Relaxed structures from a DFT study of cyclo[C(CH2CH3)(SiI3)CHCHCHCH] adsorbed on Ni/Si-terminated NiSi(111)

They can include metastable forms and reference structures, such as a clean host or a free molecule. Learned potentials proposed many of the starting structures, and made any amorphous part.

A slab (C7H9I3Ni56Si65), relaxed in rev-vdW-DF2 with the first 68 atoms held:
140
Lattice="12.7812 0 0 -2.3901 12.0786 0 0 0 27.5" pbc="T T F"
Si 12.391 1.375 6
Si 5.402 4.395 6
Si 11.195 7.415 6
Si 4.207 10.434 6
Ni 7.761 0.351 6.214
Ni 0.773 3.371 6.214
Ni 6.566 6.391 6.214
Ni -0.422 9.41 6.214
Si 2.795 2.331 6.349
Si 8.588 5.351 6.349
Si 1.6 8.37 6.349
Si 7.393 11.39 6.349
Si 8.068 2.721 6.425
Si 1.08 5.741 6.425
Si 6.873 8.76 6.425
Si -0.115 11.78 6.425
Ni 10.09 1.681 6.56
Ni 3.102 4.701 6.56
Ni 8.895 7.721 6.56
Ni 1.907 10.74 6.56
Si 5.46 0.657 6.774
Si 11.253 3.677 6.774
Si 4.265 6.697 6.774
Si 10.058 9.716 6.774
Ni 4.741 2.824 7.511
Ni 10.534 5.844 7.511
Ni 3.546 8.863 7.511
Ni 9.339 11.883 7.511
Ni 1.213 1.257 7.78
Ni 7.007 4.277 7.78
Ni 0.018 7.296 7.78
Ni 5.811 10.316 7.78
Si 7.483 0.404 8.517
Si 0.494 3.424 8.517
Si 6.288 6.443 8.517
Si -0.701 9.463 8.517
Ni 8.646 2.4 8.731
Ni 1.658 5.42 8.731
Ni 7.451 8.439 8.731
Ni 0.463 11.459 8.731
Si 10.668 1.36 8.866
Si 3.16 1.75 8.942
Si 3.68 4.379 8.866
Si 8.953 4.77 8.942
Si 9.473 7.399 8.866
Si 1.965 7.789 8.942
Si 2.485 10.419 8.866
Si 7.758 10.809 8.942
Ni 5.182 0.71 9.077
Ni 10.975 3.73 9.077
Ni 3.987 6.749 9.077
Ni 9.78 9.769 9.077
Si 6.345 2.706 9.291
Si -0.643 5.725 9.291
Si 5.15 8.745 9.291
Si -1.838 11.765 9.291
Ni -0.167 1.853 10.028
Ni 5.627 4.873 10.028
Ni -1.362 7.892 10.028
Ni 4.432 10.912 10.028
Ni 9.087 0.286 10.296
Ni 2.099 3.305 10.296
Ni 7.892 6.325 10.296
Ni 0.903 9.345 10.296
Si 8.368 2.453 11.033
Si 1.38 5.472 11.033
Si 7.173 8.492 11.033
Si 0.185 11.512 11.033
Ni 3.741 1.424 11.227
Ni 9.527 4.436 11.2
Ni 8.328 10.502 11.237
Ni 2.532 7.473 11.252
Si 5.757 0.386 11.413
Si 11.544 3.386 11.411
Si 4.532 6.392 11.416
Si 10.335 9.426 11.411
Si 2.842 9.84 11.418
Si 11.025 0.785 11.473
Si 4.049 3.765 11.494
Si 9.816 6.811 11.495
Ni 6.083 2.737 11.586
Ni -0.941 5.759 11.567
Ni 4.868 8.778 11.57
Ni -2.13 11.808 11.579
Si 1.458 1.721 11.792
Si 7.239 4.749 11.759
Si 0.233 7.761 11.796
Si 6.05 10.777 11.793
Ni 6.481 6.917 12.508
Ni -0.514 9.946 12.541
Ni 0.697 3.909 12.554
Ni 7.641 0.924 12.664
Ni 9.932 2.354 12.837
Ni 2.951 5.305 12.85
Ni 1.742 11.338 12.825
Ni 8.739 8.389 12.854
Si 3.445 1.324 13.635
Si 9.193 4.432 13.565
Si 2.159 7.325 13.645
Ni 3.285 9.414 13.608
Si 7.993 10.456 13.626
Ni 11.486 0.475 13.701
Ni 4.599 3.413 13.723
Ni 10.293 6.519 13.729
Ni 6.854 4.72 13.931
Si -0.565 5.368 13.938
Si 5.216 8.305 13.92
Si -1.751 11.419 13.946
Si 3.694 11.741 13.945
Ni 1.052 1.614 13.973
Si 11.884 2.833 13.993
Si 4.886 5.829 14.026
Ni -0.17 7.648 13.993
Si 10.684 8.895 14.021
Ni 5.647 10.568 14.004
Si 6.699 2.482 14.171
Si 2.354 3.483 14.209
Si 8.073 6.606 14.245
Si 1.108 9.54 14.211
Si 9.272 0.57 14.282
H 9.021 3.117 15.626
C 6.295 0.237 15.744
C 5.192 11.488 15.853
C 6.69 1.701 15.993
C 8.7 0.404 16.126
H 3.077 11.946 16.364
H 5.912 2.279 16.52
H 5.135 10.601 16.499
C 8.877 2.919 16.703
H 7.15 12.051 16.69
C 8.037 1.635 16.767
H 10.864 2.049 16.987
H 8.289 3.772 17.081
H 10.793 3.82 17.13
C 10.255 2.887 17.36
H 10.203 2.803 18.455
Si 7.648 1.264 18.663
I 3.186 12.071 19.186
I 7.092 12.027 19.698
I 7.352 3.394 19.898

A slab (C7H9I3Ni56Si65), relaxed in rev-vdW-DF2 with the first 68 atoms held:
140
Lattice="12.7812 0 0 -2.3901 12.0786 0 0 0 27.5" pbc="T T F"
Si 12.391 1.375 6
Si 5.402 4.395 6
Si 11.195 7.415 6
Si 4.207 10.434 6
Ni 7.761 0.351 6.214
Ni 0.773 3.371 6.214
Ni 6.566 6.391 6.214
Ni -0.422 9.41 6.214
Si 2.795 2.331 6.349
Si 8.588 5.351 6.349
Si 1.6 8.37 6.349
Si 7.393 11.39 6.349
Si 8.068 2.721 6.425
Si 1.08 5.741 6.425
Si 6.873 8.76 6.425
Si -0.115 11.78 6.425
Ni 10.09 1.681 6.56
Ni 3.102 4.701 6.56
Ni 8.895 7.721 6.56
Ni 1.907 10.74 6.56
Si 5.46 0.657 6.774
Si 11.253 3.677 6.774
Si 4.265 6.697 6.774
Si 10.058 9.716 6.774
Ni 4.741 2.824 7.511
Ni 10.534 5.844 7.511
Ni 3.546 8.863 7.511
Ni 9.339 11.883 7.511
Ni 1.213 1.257 7.78
Ni 7.007 4.277 7.78
Ni 0.018 7.296 7.78
Ni 5.811 10.316 7.78
Si 7.483 0.404 8.517
Si 0.494 3.424 8.517
Si 6.288 6.443 8.517
Si -0.701 9.463 8.517
Ni 8.646 2.4 8.731
Ni 1.658 5.42 8.731
Ni 7.451 8.439 8.731
Ni 0.463 11.459 8.731
Si 10.668 1.36 8.866
Si 3.16 1.75 8.942
Si 3.68 4.379 8.866
Si 8.953 4.77 8.942
Si 9.473 7.399 8.866
Si 1.965 7.789 8.942
Si 2.485 10.419 8.866
Si 7.758 10.809 8.942
Ni 5.182 0.71 9.077
Ni 10.975 3.73 9.077
Ni 3.987 6.749 9.077
Ni 9.78 9.769 9.077
Si 6.345 2.706 9.291
Si -0.643 5.725 9.291
Si 5.15 8.745 9.291
Si -1.838 11.765 9.291
Ni -0.167 1.853 10.028
Ni 5.627 4.873 10.028
Ni -1.362 7.892 10.028
Ni 4.432 10.912 10.028
Ni 9.087 0.286 10.296
Ni 2.099 3.305 10.296
Ni 7.892 6.325 10.296
Ni 0.903 9.345 10.296
Si 8.368 2.453 11.033
Si 1.38 5.472 11.033
Si 7.173 8.492 11.033
Si 0.185 11.512 11.033
Ni 3.735 1.429 11.226
Ni 9.521 4.442 11.224
Ni 8.324 10.499 11.233
Ni 2.535 7.469 11.254
Si 5.739 0.377 11.404
Si 11.544 3.391 11.413
Si 4.539 6.383 11.422
Si 10.335 9.429 11.411
Si 2.842 9.835 11.414
Si 11.02 0.785 11.473
Si 4.05 3.766 11.502
Si 9.815 6.819 11.495
Ni 4.856 8.756 11.548
Ni 6.082 2.736 11.589
Ni -0.941 5.762 11.567
Ni -2.132 11.809 11.576
Si 1.456 1.721 11.793
Si 7.234 4.76 11.772
Si 0.236 7.761 11.796
Si 6.043 10.76 11.82
Ni 6.482 6.936 12.528
Ni -0.513 9.947 12.545
Ni 7.647 0.882 12.584
Ni 0.702 3.91 12.556
Ni 9.919 2.362 12.831
Ni 1.735 11.333 12.823
Ni 2.961 5.309 12.856
Ni 8.739 8.405 12.861
Si 3.453 1.318 13.643
Si 9.184 4.412 13.62
Si 2.17 7.33 13.649
Ni 3.297 9.422 13.599
Si 7.976 10.486 13.61
Ni 11.482 0.491 13.698
Ni 4.629 3.408 13.73
Ni 10.3 6.515 13.722
Si -0.555 5.37 13.935
Si 5.261 8.374 13.906
Si -1.757 11.427 13.942
Si 3.671 11.744 13.943
Ni 1.054 1.62 13.975
Si 11.883 2.839 14.005
Ni 6.858 4.752 13.952
Si 4.885 5.856 14.04
Ni -0.166 7.652 13.993
Si 10.687 8.899 14.026
Si 6.8 2.509 14.054
Ni 5.666 10.653 14.075
Si 2.375 3.478 14.197
Si 8.092 6.623 14.241
Si 1.115 9.54 14.216
Si 9.252 0.642 14.283
C 6.329 0.269 15.722
C 7.138 1.593 15.738
C 8.594 1.159 16.039
C 4.968 11.24 16.017
H 7.933 11.181 16.042
H 5.439 0.295 16.375
H 4.535 10.326 16.432
H 9.204 1.946 16.51
H 6.763 2.285 16.506
H 6.667 9.11 16.663
C 6.073 11.91 16.827
C 7.39 11.136 17.005
C 7.246 9.672 17.413
H 8.238 9.203 17.495
H 8.045 11.67 17.711
H 6.744 9.553 18.385
Si 7.765 0.136 18.68
I 6.71 2.339 19.193
I 3.661 10.503 19.247
I 7.15 12.071 20.42

A slab (C7H9I3Ni56Si65), relaxed in rev-vdW-DF2 with the first 68 atoms held:
140
Lattice="12.7812 0 0 -2.3901 12.0786 0 0 0 27.5" pbc="T T F"
Si 12.391 1.375 6
Si 5.402 4.395 6
Si 11.195 7.415 6
Si 4.207 10.434 6
Ni 7.761 0.351 6.214
Ni 0.773 3.371 6.214
Ni 6.566 6.391 6.214
Ni -0.422 9.41 6.214
Si 2.795 2.331 6.349
Si 8.588 5.351 6.349
Si 1.6 8.37 6.349
Si 7.393 11.39 6.349
Si 8.068 2.721 6.425
Si 1.08 5.741 6.425
Si 6.873 8.76 6.425
Si -0.115 11.78 6.425
Ni 10.09 1.681 6.56
Ni 3.102 4.701 6.56
Ni 8.895 7.721 6.56
Ni 1.907 10.74 6.56
Si 5.46 0.657 6.774
Si 11.253 3.677 6.774
Si 4.265 6.697 6.774
Si 10.058 9.716 6.774
Ni 4.741 2.824 7.511
Ni 10.534 5.844 7.511
Ni 3.546 8.863 7.511
Ni 9.339 11.883 7.511
Ni 1.213 1.257 7.78
Ni 7.007 4.277 7.78
Ni 0.018 7.296 7.78
Ni 5.811 10.316 7.78
Si 7.483 0.404 8.517
Si 0.494 3.424 8.517
Si 6.288 6.443 8.517
Si -0.701 9.463 8.517
Ni 8.646 2.4 8.731
Ni 1.658 5.42 8.731
Ni 7.451 8.439 8.731
Ni 0.463 11.459 8.731
Si 10.668 1.36 8.866
Si 3.16 1.75 8.942
Si 3.68 4.379 8.866
Si 8.953 4.77 8.942
Si 9.473 7.399 8.866
Si 1.965 7.789 8.942
Si 2.485 10.419 8.866
Si 7.758 10.809 8.942
Ni 5.182 0.71 9.077
Ni 10.975 3.73 9.077
Ni 3.987 6.749 9.077
Ni 9.78 9.769 9.077
Si 6.345 2.706 9.291
Si -0.643 5.725 9.291
Si 5.15 8.745 9.291
Si -1.838 11.765 9.291
Ni -0.167 1.853 10.028
Ni 5.627 4.873 10.028
Ni -1.362 7.892 10.028
Ni 4.432 10.912 10.028
Ni 9.087 0.286 10.296
Ni 2.099 3.305 10.296
Ni 7.892 6.325 10.296
Ni 0.903 9.345 10.296
Si 8.368 2.453 11.033
Si 1.38 5.472 11.033
Si 7.173 8.492 11.033
Si 0.185 11.512 11.033
Ni 3.729 1.416 11.226
Ni 2.545 7.467 11.229
Ni 8.341 10.48 11.206
Ni 9.511 4.465 11.264
Si 5.733 0.346 11.417
Si 11.522 3.384 11.419
Si 4.553 6.408 11.408
Si 10.355 9.427 11.416
Si 11.012 0.777 11.495
Si 4.039 3.781 11.462
Si 9.829 6.823 11.467
Si 2.856 9.802 11.505
Ni 6.055 2.728 11.573
Ni -0.936 5.765 11.582
Ni 4.893 8.777 11.593
Ni -2.131 11.803 11.574
Si 1.444 1.721 11.791
Si 7.222 4.742 11.768
Si 0.255 7.761 11.787
Si 6.055 10.784 11.762
Ni 7.668 0.894 12.531
Ni 0.684 3.9 12.534
Ni 6.463 6.947 12.601
Ni -0.49 9.944 12.555
Ni 2.921 5.303 12.813
Ni 8.736 8.38 12.821
Ni 9.929 2.351 12.868
Ni 1.764 11.348 12.86
Si 3.404 1.33 13.63
Si 2.258 7.368 13.616
Si 8.035 10.442 13.587
Ni 11.496 0.473 13.726
Ni 4.495 3.441 13.695
Si 9.157 4.418 13.673
Ni 10.278 6.499 13.697
Ni 3.388 9.451 13.759
Si 6.414 2.308 13.948
Ni 6.811 4.592 13.929
Si -0.575 5.353 13.943
Si 4.856 5.811 13.932
Ni 5.638 10.675 13.912
Si -1.756 11.391 13.942
Ni 1.045 1.598 13.981
Si 11.893 2.844 14.027
Ni -0.135 7.632 13.975
Si 10.689 8.859 14.011
Si 3.698 11.865 14.026
Si 9.269 0.5 14.202
Si 2.285 3.511 14.232
Si 8.041 6.63 14.25
Si 5.348 8.312 14.236
Si 1.141 9.527 14.23
C 7.532 7.269 16
C 6.342 8.265 15.98
H 6.734 9.296 16.001
H 3.626 6.086 16.323
H 8.459 7.79 16.316
H 3.697 8.713 16.35
H 2.15 6.911 16.889
C 7.141 6.255 17.025
C 3.214 6.735 17.113
H 7.712 5.342 17.203
C 3.955 8.068 17.209
C 5.508 7.957 17.275
C 6.049 6.623 17.713
I 5.154 11.486 17.897
H 3.268 6.174 18.058
H 3.561 8.605 18.09
H 5.602 6.051 18.527
Si 6.057 9.272 18.585
I 8.51 9.521 18.756
I 5.168 8.663 20.81

A slab (C7H9I3Ni56Si65), relaxed in rev-vdW-DF2 with the first 68 atoms held:
140
Lattice="12.7812 0 0 -2.3901 12.0786 0 0 0 27.5" pbc="T T F"
Si 12.391 1.375 6
Si 5.402 4.395 6
Si 11.195 7.415 6
Si 4.207 10.434 6
Ni 7.761 0.351 6.214
Ni 0.773 3.371 6.214
Ni 6.566 6.391 6.214
Ni -0.422 9.41 6.214
Si 2.795 2.331 6.349
Si 8.588 5.351 6.349
Si 1.6 8.37 6.349
Si 7.393 11.39 6.349
Si 8.068 2.721 6.425
Si 1.08 5.741 6.425
Si 6.873 8.76 6.425
Si -0.115 11.78 6.425
Ni 10.09 1.681 6.56
Ni 3.102 4.701 6.56
Ni 8.895 7.721 6.56
Ni 1.907 10.74 6.56
Si 5.46 0.657 6.774
Si 11.253 3.677 6.774
Si 4.265 6.697 6.774
Si 10.058 9.716 6.774
Ni 4.741 2.824 7.511
Ni 10.534 5.844 7.511
Ni 3.546 8.863 7.511
Ni 9.339 11.883 7.511
Ni 1.213 1.257 7.78
Ni 7.007 4.277 7.78
Ni 0.018 7.296 7.78
Ni 5.811 10.316 7.78
Si 7.483 0.404 8.517
Si 0.494 3.424 8.517
Si 6.288 6.443 8.517
Si -0.701 9.463 8.517
Ni 8.646 2.4 8.731
Ni 1.658 5.42 8.731
Ni 7.451 8.439 8.731
Ni 0.463 11.459 8.731
Si 10.668 1.36 8.866
Si 3.16 1.75 8.942
Si 3.68 4.379 8.866
Si 8.953 4.77 8.942
Si 9.473 7.399 8.866
Si 1.965 7.789 8.942
Si 2.485 10.419 8.866
Si 7.758 10.809 8.942
Ni 5.182 0.71 9.077
Ni 10.975 3.73 9.077
Ni 3.987 6.749 9.077
Ni 9.78 9.769 9.077
Si 6.345 2.706 9.291
Si -0.643 5.725 9.291
Si 5.15 8.745 9.291
Si -1.838 11.765 9.291
Ni -0.167 1.853 10.028
Ni 5.627 4.873 10.028
Ni -1.362 7.892 10.028
Ni 4.432 10.912 10.028
Ni 9.087 0.286 10.296
Ni 2.099 3.305 10.296
Ni 7.892 6.325 10.296
Ni 0.903 9.345 10.296
Si 8.368 2.453 11.033
Si 1.38 5.472 11.033
Si 7.173 8.492 11.033
Si 0.185 11.512 11.033
Ni 3.737 1.419 11.216
Ni 9.524 4.437 11.229
Ni 2.523 7.483 11.248
Ni 8.339 10.49 11.237
Si 5.757 0.369 11.418
Si 11.528 3.363 11.417
Si 4.535 6.405 11.418
Si 10.345 9.431 11.402
Si 11.039 0.746 11.507
Si 4.02 3.796 11.5
Si 9.834 6.802 11.454
Si 2.84 9.844 11.473
Ni 6.051 2.744 11.573
Ni -0.937 5.74 11.56
Ni 4.857 8.788 11.586
Ni -2.097 11.797 11.588
Si 1.449 1.734 11.768
Si 7.236 4.739 11.79
Si 0.233 7.757 11.777
Si 6.053 10.78 11.789
Ni 0.683 3.919 12.527
Ni 6.478 6.917 12.528
Ni 7.699 0.883 12.555
Ni -0.535 9.972 12.618
Ni 8.707 8.315 12.808
Ni 1.746 11.409 12.829
Ni 9.951 2.292 12.86
Ni 2.942 5.377 12.871
Si 3.41 1.393 13.604
Si 9.192 4.343 13.633
Si 2.196 7.461 13.629
Si 8.096 10.398 13.641
Ni 4.505 3.496 13.729
Ni 10.288 6.452 13.678
Ni 3.303 9.537 13.706
Ni 11.594 0.408 13.757
Ni 1.05 1.679 13.927
Si 6.421 2.33 13.94
Si -0.563 5.343 13.923
Si 5.227 8.373 13.949
Si 10.626 8.808 13.918
Si 11.879 2.829 14.033
Ni 6.835 4.613 13.979
Si 4.907 5.869 14.034
Ni -0.169 7.646 13.956
Ni 5.68 10.65 13.979
Si 3.718 11.881 14.014
Si 9.344 0.466 14.226
Si 2.282 3.562 14.237
Si 8.075 6.523 14.231
Si -1.539 11.449 14.152
Si 1.066 9.676 14.268
C 0.581 10.362 16.024
C -0.744 11.164 15.952
H 0.209 7.626 16.05
H 1.421 11.065 16.176
H 1.802 0.132 16.27
H 1.885 7.917 16.548
C 0.847 7.923 16.923
C -1.654 10.462 16.899
H 10.077 10.739 17.02
C 0.424 9.369 17.233
H 0.873 5.866 17.554
C -1.029 9.5 17.598
C 0.685 6.856 17.997
I 3.877 9.663 18.121
H -0.327 6.844 18.425
H -1.497 8.875 18.359
Si 1.503 10.127 18.658
I 3.619 0.51 18.758
H 1.4 6.989 18.822
I 0.923 9.282 20.905
